Relaxed point defects in Sc2O3 (R-3c)

Each is one defect in a periodic cell, named by the atoms that it adds and removes. Nearby atoms may have rearranged, and its site needn't be the most stable one. Unless it was free, the lattice is the bulk crystal's, which may come from another functional.

One interstitial F atom (FO48Sc32, charge +1), loosely relaxed in r2SCAN:
81
Lattice="-5.3325 -9.2362 0 -10.6651 0 0 -5.3325 -3.0787 -9.4813" pbc="T T T"
Sc -10.616 -9.242 -9.183
Sc -13.267 -4.616 -9.191
Sc -7.948 -4.607 -9.185
Sc -15.902 -9.305 -9.044
O -14.853 -10.839 -8.302
O -9.538 -10.773 -8.328
O -17.808 -9.419 -8.278
O -12.498 -9.402 -8.332
O -15.147 -7.546 -8.302
O -9.815 -7.546 -8.318
O -12.205 -6.158 -8.313
O -6.879 -6.092 -8.255
O -15.135 -4.78 -8.328
O -9.817 -4.797 -8.322
O -12.476 -2.919 -8.323
O -7.149 -2.912 -8.326
Sc -13.268 -7.7 -7.456
Sc -7.942 -7.69 -7.465
Sc -10.617 -3.124 -7.463
Sc -5.278 -3.082 -7.475
Sc -18.623 -10.778 -6.809
Sc -13.284 -10.791 -6.804
Sc -15.937 -6.168 -6.81
Sc -10.614 -6.177 -6.808
O -16.73 -10.932 -5.95
O -14.085 -9.088 -5.954
O -8.75 -9.076 -5.951
O -14.077 -6.339 -5.951
O -6.057 -4.458 -5.951
O -14.379 -3.087 -5.977
O -11.417 -10.948 -5.947
O -17.024 -7.686 -5.941
O -11.69 -7.707 -5.949
O -8.752 -6.316 -5.94
O -11.408 -4.468 -5.939
O -9.03 -3.1 -5.931
Sc -7.883 -4.62 -5.154
Sc -15.946 -9.21 -5.079
Sc -10.622 -9.247 -5.093
Sc -13.304 -4.626 -5.136
Sc -7.954 -7.694 -4.451
Sc -10.701 -3.008 -4.494
Sc -13.283 -7.709 -4.446
Sc -5.285 -3.069 -4.443
F -9.552 -4.678 -3.7
O -12.601 -3.165 -3.719
O -12.215 -9.244 -3.573
O -6.874 -9.222 -3.581
O -15.155 -7.866 -3.584
O -9.818 -7.87 -3.585
O -12.488 -6.01 -3.581
O -7.209 -5.982 -3.555
O -4.242 -4.64 -3.605
O -7.202 -3.27 -3.591
O -9.843 -1.399 -3.573
O -4.503 -1.377 -3.579
Sc -10.664 -6.305 -2.669
Sc -5.291 -6.18 -2.722
Sc -7.969 -1.55 -2.72
Sc -2.625 -1.508 -2.722
Sc -13.335 -4.582 -2.164
Sc -10.628 -9.3 -2.065
Sc -15.95 -9.236 -2.06
Sc -7.908 -4.614 -2.019
O -11.125 -4.325 -1.926
O -14.073 -9.389 -1.215
O -8.76 -9.385 -1.212
O -11.401 -7.556 -1.206
O -6.097 -7.535 -1.216
O -14.38 -6.153 -1.235
O -9.091 -6.118 -1.185
O -6.091 -4.782 -1.202
O -8.737 -2.918 -1.209
O -3.421 -2.905 -1.235
O -6.358 -1.574 -1.215
O -11.7 -1.523 -1.196
O -11.799 -4.868 -0.722
Sc -13.294 -7.679 -0.352
Sc -7.95 -7.701 -0.354
Sc -5.266 -3.087 -0.33
Sc -10.616 -3.047 -0.304

One interstitial F atom (FO48Sc32, charge +3), loosely relaxed in r2SCAN:
81
Lattice="-5.3325 -9.2362 0 -10.6651 0 0 -5.3325 -3.0787 -9.4813" pbc="T T T"
Sc -10.78 -9.161 -9.211
Sc -8.027 -4.682 -9.199
Sc -13.307 -4.648 -9.155
Sc -15.96 -9.237 -9.15
O -12.691 -9.391 -8.407
O -14.985 -10.862 -8.337
O -17.879 -9.437 -8.276
O -15.202 -7.562 -8.26
O -9.848 -7.579 -8.277
O -12.231 -6.181 -8.287
O -15.144 -4.855 -8.27
O -9.87 -4.823 -8.294
O -7.254 -2.954 -8.343
O -6.893 -6.122 -8.24
O -12.635 -2.902 -8.229
O -9.754 -10.79 -7.913
Sc -5.518 -3.375 -7.527
Sc -13.309 -7.701 -7.427
Sc -7.975 -7.68 -7.41
Sc -10.694 -3.173 -7.435
O -10.636 -10.009 -7.043
Sc -13.514 -10.771 -6.912
Sc -10.637 -6.206 -6.778
Sc -18.48 -10.705 -6.735
Sc -15.945 -6.258 -6.741
O -11.406 -10.897 -6.173
O -9.05 -3.113 -5.951
O -16.709 -10.961 -5.901
O -14.11 -9.105 -5.925
O -17.015 -7.723 -5.888
O -11.702 -7.742 -5.912
O -14.089 -6.351 -5.894
O -8.763 -6.343 -5.911
O -11.441 -4.493 -5.917
O -6.055 -4.421 -5.894
F -14.34 -3.098 -5.852
O -8.629 -9.074 -5.836
Sc -7.995 -4.639 -5.064
Sc -15.948 -9.253 -4.999
Sc -10.519 -9.14 -4.972
Sc -13.221 -4.751 -4.975
Sc -13.284 -7.782 -4.414
Sc -7.897 -7.689 -4.377
Sc -10.622 -3.095 -4.396
Sc -5.299 -3.184 -4.274
O -12.188 -9.302 -3.573
O -7.125 -5.974 -3.553
O -9.546 -4.641 -3.561
O -12.508 -3.287 -3.555
O -7.172 -3.216 -3.577
O -4.494 -1.435 -3.611
O -6.874 -9.251 -3.512
O -15.141 -7.905 -3.521
O -9.8 -7.872 -3.536
O -12.519 -6.056 -3.53
O -4.219 -4.667 -3.526
O -9.837 -1.408 -3.523
Sc -10.629 -6.173 -2.691
Sc -5.281 -6.228 -2.68
Sc -7.983 -1.551 -2.668
Sc -2.618 -1.57 -2.704
Sc -15.974 -9.282 -2.013
Sc -10.638 -9.29 -2.039
Sc -13.317 -4.652 -1.988
Sc -7.983 -4.635 -2.048
O -8.784 -9.456 -1.219
O -11.426 -7.575 -1.199
O -9.077 -6.17 -1.209
O -11.45 -4.819 -1.155
O -6.104 -4.786 -1.185
O -3.462 -2.953 -1.194
O -8.772 -2.938 -1.177
O -11.717 -1.579 -1.16
O -6.39 -1.546 -1.16
O -14.12 -9.393 -1.117
O -6.097 -7.566 -1.144
O -14.4 -6.202 -1.111
Sc -13.216 -7.707 -0.378
Sc -8.016 -7.739 -0.406
Sc -10.643 -3.114 -0.314
Sc -5.325 -3.081 -0.306

One interstitial F atom (FO48Sc32, charge +2, atomic moments summing to 0.9 μB), loosely relaxed in r2SCAN:
81
Lattice="-5.3325 -9.2362 0 -10.6651 0 0 -5.3325 -3.0787 -9.4813" pbc="T T T"
Sc -10.624 -9.245 -9.176
Sc -13.244 -4.609 -9.184
Sc -7.95 -4.607 -9.166
Sc -15.901 -9.306 -9.068
O -14.869 -10.822 -8.306
O -9.537 -10.776 -8.322
O -17.806 -9.394 -8.314
O -12.511 -9.4 -8.342
O -9.817 -7.55 -8.32
O -15.159 -7.542 -8.314
O -12.204 -6.161 -8.309
O -15.112 -4.768 -8.304
O -9.818 -4.798 -8.319
O -12.465 -2.907 -8.328
O -7.148 -2.903 -8.325
O -6.873 -6.087 -8.244
Sc -13.273 -7.702 -7.459
Sc -7.947 -7.685 -7.464
Sc -10.616 -3.128 -7.471
Sc -5.278 -3.073 -7.462
Sc -18.62 -10.769 -6.818
Sc -13.282 -10.782 -6.807
Sc -15.939 -6.172 -6.797
Sc -10.613 -6.186 -6.808
O -14.09 -9.087 -5.953
O -8.748 -9.078 -5.958
O -14.073 -6.342 -5.951
O -11.416 -10.954 -5.946
O -16.739 -10.944 -5.936
O -17.024 -7.689 -5.938
O -11.691 -7.713 -5.943
O -8.755 -6.322 -5.936
O -11.404 -4.469 -5.939
O -6.046 -4.455 -5.946
O -14.342 -3.075 -5.93
O -9.023 -3.099 -5.935
Sc -7.875 -4.633 -5.158
Sc -10.62 -9.255 -5.1
Sc -15.949 -9.21 -5.078
Sc -13.288 -4.657 -5.15
Sc -7.951 -7.716 -4.464
Sc -10.64 -3 -4.524
Sc -13.287 -7.724 -4.448
Sc -5.293 -3.066 -4.437
F -9.552 -4.686 -3.698
O -12.208 -9.246 -3.569
O -6.877 -9.237 -3.575
O -15.16 -7.873 -3.585
O -9.815 -7.894 -3.591
O -12.502 -6.005 -3.574
O -7.225 -5.992 -3.563
O -4.264 -4.656 -3.61
O -7.207 -3.275 -3.592
O -12.526 -3.229 -3.613
O -9.835 -1.4 -3.57
O -4.49 -1.386 -3.565
Sc -10.655 -6.335 -2.733
Sc -5.344 -6.215 -2.734
Sc -7.96 -1.551 -2.717
Sc -2.63 -1.491 -2.681
Sc -13.478 -4.637 -2.171
Sc -10.637 -9.299 -2.062
Sc -15.944 -9.241 -2.061
Sc -7.899 -4.607 -2.022
O -11.096 -4.274 -1.965
O -14.073 -9.4 -1.211
O -8.767 -9.39 -1.204
O -11.411 -7.511 -1.224
O -6.11 -7.538 -1.223
O -14.398 -6.18 -1.23
O -9.12 -6.097 -1.214
O -6.085 -4.786 -1.208
O -8.733 -2.919 -1.202
O -3.422 -2.924 -1.225
O -6.356 -1.57 -1.21
O -11.7 -1.515 -1.179
O -11.772 -4.722 -0.81
Sc -7.955 -7.698 -0.356
Sc -13.298 -7.693 -0.347
Sc -5.276 -3.09 -0.322
Sc -10.579 -2.972 -0.261

One interstitial F atom (FO114Sc76, charge -1), relaxed in r2SCAN:
191
Lattice="0 0 -14.2219 7.9988 10.7756 4.7406 13.3313 -1.5394 -4.7406" pbc="T T T"
O 14.41 -0.003 -17.786
Sc 13.321 -1.532 -16.912
Sc 10.677 0.003 -16.245
O 7.203 -0.156 -15.406
O 12.536 -0.185 -15.366
O 9.864 1.703 -15.412
O 15.197 1.698 -15.408
O 12.259 3.074 -15.409
O 15.221 4.459 -15.399
Sc 7.998 1.546 -14.548
Sc 13.327 1.535 -14.549
Sc 15.996 6.163 -14.543
Sc 10.664 3.079 -13.926
Sc 16 3.08 -13.903
Sc 18.661 7.685 -13.899
O 3.468 0.152 -13.032
O 8.8 0.16 -13.04
O 14.13 0.159 -13.031
O 6.405 1.538 -13.031
O 11.736 1.54 -13.04
O 3.457 2.923 -13.032
O 8.797 2.921 -13.039
O 14.129 2.921 -13.039
O 11.462 4.774 -13.038
O 16.796 4.777 -13.035
O 14.403 6.154 -13.031
O 16.79 7.539 -13.035
O 19.445 9.344 -13.015
Sc 5.336 -0.003 -12.17
Sc 10.667 0.006 -12.167
Sc 8.003 4.617 -12.168
Sc 13.328 4.615 -12.167
Sc 16.006 9.243 -12.171
Sc 2.667 1.543 -11.536
Sc 8.005 1.542 -11.535
Sc 13.329 1.541 -11.535
Sc 5.33 6.153 -11.533
Sc 10.666 6.153 -11.533
Sc 15.996 6.161 -11.532
O 1.593 0.013 -10.665
O 6.928 0.003 -10.669
O 12.261 0.002 -10.662
O 4.534 1.379 -10.667
O 9.869 1.382 -10.663
O 15.198 1.379 -10.669
O 7.203 3.236 -10.664
O 12.534 3.236 -10.662
O 4.261 4.61 -10.671
O 9.594 4.617 -10.664
O 14.926 4.62 -10.672
O 7.2 5.999 -10.673
O 12.534 5.998 -10.662
O 17.862 6.005 -10.669
O 9.87 7.853 -10.667
O 15.195 7.858 -10.669
O 12.259 9.239 -10.665
O 17.583 9.222 -10.659
Sc 5.333 3.075 -9.802
Sc 10.665 3.079 -9.776
Sc 16.002 3.078 -9.813
Sc 7.996 7.7 -9.811
Sc 13.33 7.7 -9.799
Sc 18.669 7.696 -9.805
Sc 5.334 -0.006 -9.157
Sc 10.66 0.002 -9.153
Sc 8.004 4.621 -9.155
Sc 13.333 4.613 -9.152
Sc 10.659 9.238 -9.158
Sc 16 9.236 -9.161
O 3.466 -0.152 -8.293
O 8.776 -0.172 -8.331
O 14.139 -0.177 -8.302
O 6.115 1.697 -8.302
O 11.457 1.697 -8.292
O 3.738 3.081 -8.294
O 9.072 3.084 -8.292
O 14.432 3.067 -8.342
O 6.132 4.459 -8.297
O 11.465 4.458 -8.292
O 16.785 4.465 -8.296
O 8.791 6.344 -8.338
O 14.127 6.314 -8.294
O 6.404 7.686 -8.299
O 11.745 7.712 -8.301
O 17.069 7.696 -8.295
O 8.787 9.091 -8.303
O 14.135 9.074 -8.29
O 19.459 9.08 -8.293
Sc 8.008 1.532 -7.452
Sc 13.339 1.552 -7.463
Sc 10.65 6.157 -7.456
Sc 2.668 1.541 -7.43
Sc 5.333 6.154 -7.428
Sc 15.995 6.161 -7.425
Sc 13.328 -1.527 -6.788
Sc 5.342 3.073 -6.791
Sc 15.985 3.076 -6.791
Sc 8.006 7.693 -6.793
Sc 13.321 7.688 -6.788
Sc 18.667 7.699 -6.792
Sc 10.671 3.083 -6.728
O 12.723 2.957 -6.059
O 9.539 1.395 -6.027
O 9.746 4.907 -6.047
O 7.154 0.147 -5.945
O 1.87 0.157 -5.926
O 12.522 0.175 -5.933
O 4.258 1.542 -5.926
O 14.964 1.499 -5.949
O 7.213 2.921 -5.93
O 4.542 4.774 -5.931
O 15.207 4.784 -5.915
O 12.248 6.14 -5.928
O 6.915 6.167 -5.918
O 17.599 6.16 -5.929
O 15.195 7.536 -5.929
O 9.881 7.589 -5.949
O 7.209 9.384 -5.92
O 12.54 9.394 -5.926
O 17.868 9.395 -5.931
Sc 0.003 0 -5.059
Sc 5.321 -0.006 -5.064
Sc 10.665 9.249 -5.067
Sc 15.996 9.234 -5.069
Sc 10.663 -0.009 -5.037
Sc 7.985 4.623 -5.043
Sc 13.337 4.623 -5.034
F 10.72 3.11 -4.74
Sc 2.671 1.543 -4.416
Sc 7.988 1.534 -4.438
Sc 13.338 1.535 -4.447
Sc 5.321 6.166 -4.415
Sc 10.661 6.167 -4.439
Sc 16.009 6.163 -4.415
Sc 8 10.772 -4.41
O 3.73 -0.002 -3.551
O 6.117 1.377 -3.562
O 3.476 3.239 -3.562
O 17.071 4.612 -3.555
O 8.801 5.986 -3.551
O 6.132 7.861 -3.555
O 11.461 7.868 -3.564
O 16.803 7.863 -3.557
O 9.071 9.229 -3.551
O 14.396 9.223 -3.56
O 19.734 9.239 -3.555
O 9.076 0.013 -3.549
O 14.105 3.236 -3.548
O 6.369 4.654 -3.534
O 14.183 6.011 -3.529
O 11.572 1.247 -3.441
O 8.641 3.206 -3.45
O 11.794 4.805 -3.416
Sc 10.671 3.082 -2.752
Sc 5.338 3.086 -2.689
Sc 15.984 3.083 -2.692
Sc 7.999 7.686 -2.69
Sc 13.328 7.685 -2.687
Sc 18.666 7.699 -2.686
Sc 5.335 -0.001 -2.052
Sc 10.661 9.234 -2.054
Sc 7.995 4.606 -2.027
Sc 13.324 4.632 -2.017
Sc 15.995 9.245 -2.05
O 1.865 -0.163 -1.184
O 4.545 1.694 -1.182
O 4.52 4.459 -1.179
O 9.871 4.461 -1.187
O 7.194 6.33 -1.178
O 17.862 6.309 -1.189
O 9.594 7.695 -1.183
O 14.93 7.71 -1.176
O 7.206 9.081 -1.188
O 12.524 9.072 -1.182
O 17.864 9.068 -1.177
O 6.904 3.089 -1.149
O 12.558 6.335 -1.135
Sc 2.676 1.532 -0.323
Sc 5.329 6.154 -0.323
Sc 10.67 6.155 -0.326
Sc 5.329 3.079 0.329
Sc 7.995 7.696 0.322
Sc 13.333 7.7 0.335
O 6.133 4.778 1.187
O 9.071 6.156 1.184
O 6.127 7.539 1.186
O 11.461 7.539 1.195
O 8.79 9.391 1.191
O 14.133 9.401 1.192
Sc 10.66 9.236 2.054
O 6.924 9.243 3.551

One interstitial F atom (FO114Sc76, atomic moments summing to 0.9 μB), relaxed in r2SCAN:
191
Lattice="0 0 -14.2219 7.9988 10.7756 4.7406 13.3313 -1.5394 -4.7406" pbc="T T T"
O 14.401 0.011 -17.785
Sc 10.685 -0.005 -16.281
O 7.213 -0.151 -15.403
O 12.55 -0.162 -15.414
O 9.884 1.678 -15.398
O 15.198 1.703 -15.423
O 12.243 3.079 -15.394
O 15.178 4.469 -15.406
Sc 13.343 1.531 -14.55
Sc 8.002 1.551 -14.543
Sc 16.002 6.174 -14.534
Sc 16.005 3.076 -13.905
Sc 18.678 7.698 -13.908
Sc 10.685 3.041 -13.825
O 11.493 4.77 -13.071
O 3.468 0.156 -13.041
O 8.804 0.158 -13.036
O 14.142 0.156 -13.049
O 6.407 1.539 -13.042
O 11.755 1.506 -13.031
O 3.46 2.925 -13.043
O 8.802 2.9 -13.015
O 14.134 2.917 -13.045
O 16.795 4.774 -13.046
O 14.433 6.173 -13.007
O 16.815 7.543 -13.032
O 19.475 9.396 -13.043
Sc 5.337 -0.005 -12.177
Sc 10.668 -0.02 -12.166
Sc 8.004 4.621 -12.186
Sc 13.352 4.623 -12.177
Sc 16.019 9.244 -12.169
Sc 10.671 6.156 -11.576
Sc 2.673 1.534 -11.538
Sc 8.005 1.534 -11.526
Sc 13.341 1.529 -11.533
Sc 5.335 6.155 -11.531
Sc 16.008 6.165 -11.526
O 1.608 -0.01 -10.674
O 6.93 -0.01 -10.672
O 12.27 -0.009 -10.665
O 4.542 1.38 -10.674
O 9.879 1.379 -10.672
O 15.209 1.371 -10.679
O 7.206 3.236 -10.672
O 12.538 3.233 -10.68
O 4.249 4.62 -10.676
O 9.604 4.614 -10.685
O 14.935 4.618 -10.673
O 7.208 5.996 -10.676
O 12.541 5.997 -10.677
O 17.877 6.003 -10.673
O 9.881 7.846 -10.675
O 15.205 7.86 -10.662
O 12.273 9.226 -10.67
O 17.603 9.24 -10.667
Sc 5.339 3.08 -9.815
Sc 10.672 3.079 -9.799
Sc 16.003 3.073 -9.827
Sc 8.013 7.689 -9.805
Sc 13.336 7.687 -9.797
Sc 18.672 7.699 -9.806
Sc 0.011 -0.002 -9.17
Sc 5.338 -0.005 -9.165
Sc 10.675 -0.002 -9.161
Sc 8.012 4.617 -9.173
Sc 13.335 4.613 -9.174
Sc 10.676 9.227 -9.167
Sc 16 9.243 -9.162
O 3.474 -0.17 -8.299
O 8.804 -0.155 -8.309
O 14.151 -0.189 -8.304
O 6.139 1.697 -8.311
O 11.469 1.693 -8.31
O 3.741 3.072 -8.31
O 9.086 3.083 -8.3
O 14.422 3.073 -8.327
O 6.136 4.459 -8.313
O 11.473 4.462 -8.293
O 16.803 4.461 -8.316
O 8.802 6.316 -8.301
O 14.13 6.301 -8.285
O 6.414 7.699 -8.306
O 11.741 7.693 -8.285
O 17.072 7.704 -8.296
O 8.811 9.071 -8.296
O 14.136 9.069 -8.292
O 19.474 9.071 -8.298
Sc 13.352 1.524 -7.471
Sc 5.338 6.158 -7.451
Sc 2.675 1.528 -7.443
Sc 8.012 1.548 -7.441
Sc 10.663 6.151 -7.403
Sc 16.013 6.159 -7.444
Sc 8.014 10.772 -7.44
Sc 5.336 3.075 -6.807
Sc 10.696 3.082 -6.783
Sc 16.025 3.053 -6.826
Sc 8.006 7.691 -6.792
Sc 13.323 7.692 -6.782
Sc 18.666 7.694 -6.788
O 12.627 2.885 -6.046
O 4.535 4.775 -5.951
O 9.835 4.784 -5.953
O 6.913 6.155 -5.956
O 1.875 0.153 -5.934
O 7.218 0.169 -5.932
O 12.542 0.154 -5.932
O 4.271 1.535 -5.938
O 9.61 1.547 -5.931
O 14.951 1.532 -5.94
O 7.201 2.91 -5.941
O 15.263 4.764 -5.948
O 12.26 6.141 -5.908
O 17.581 6.173 -5.91
O 9.863 7.514 -5.886
O 15.191 7.523 -5.912
O 7.209 9.392 -5.931
O 12.536 9.392 -5.927
O 17.868 9.391 -5.927
Sc 13.422 4.596 -5.195
Sc 5.351 0.005 -5.069
Sc 10.676 0.004 -5.062
Sc 7.984 4.62 -5.104
Sc 10.673 9.213 -5.058
Sc 15.999 9.233 -5.063
Sc 2.676 1.522 -4.435
Sc 8.011 1.546 -4.428
Sc 13.323 1.547 -4.442
Sc 5.332 6.159 -4.441
Sc 15.985 6.17 -4.41
Sc 10.629 6.111 -4.328
F 11.645 4.151 -4.174
O 3.752 -0.006 -3.561
O 9.082 0.008 -3.559
O 6.143 1.38 -3.563
O 11.462 1.398 -3.55
O 3.467 3.227 -3.576
O 8.793 3.258 -3.556
O 14.091 3.265 -3.563
O 6.368 4.589 -3.588
O 17.05 4.628 -3.551
O 8.686 6.03 -3.625
O 14.015 5.954 -3.586
O 16.796 7.847 -3.557
O 6.114 7.856 -3.558
O 9.079 9.241 -3.556
O 14.414 9.235 -3.555
O 19.743 9.231 -3.558
O 11.476 7.839 -3.547
Sc 5.322 3.051 -2.704
Sc 15.982 3.076 -2.703
Sc 7.987 7.718 -2.696
Sc 13.347 7.712 -2.657
Sc 18.676 7.689 -2.694
Sc 10.616 3.078 -2.615
O 10.959 5.252 -2.32
Sc 7.908 4.64 -2.1
Sc 16.022 9.252 -2.05
Sc 5.344 -0.008 -2.049
Sc 13.333 4.638 -1.999
Sc 10.671 9.23 -2.048
O 1.874 -0.169 -1.187
O 4.532 1.69 -1.192
O 6.911 3.071 -1.2
O 4.544 4.46 -1.195
O 7.174 6.329 -1.2
O 17.87 6.315 -1.186
O 9.592 7.694 -1.192
O 14.982 7.734 -1.178
O 7.198 9.076 -1.185
O 12.543 9.087 -1.183
O 17.89 9.083 -1.192
O 12.736 6.37 -1.077
O 9.639 4.339 -1.001
Sc 10.727 6.127 -0.422
Sc 2.663 1.533 -0.326
Sc 5.319 6.165 -0.316
Sc 8.006 10.761 -0.321
Sc 5.329 3.078 0.312
Sc 8.022 7.674 0.316
Sc 13.353 7.717 0.365
O 6.123 4.775 1.181
O 9.087 6.143 1.166
O 6.135 7.53 1.185
O 11.467 7.543 1.166
O 8.799 9.379 1.183
O 14.161 9.427 1.19
Sc 10.67 9.228 2.042
Sc 8.005 10.767 2.69
O 6.938 9.226 3.55
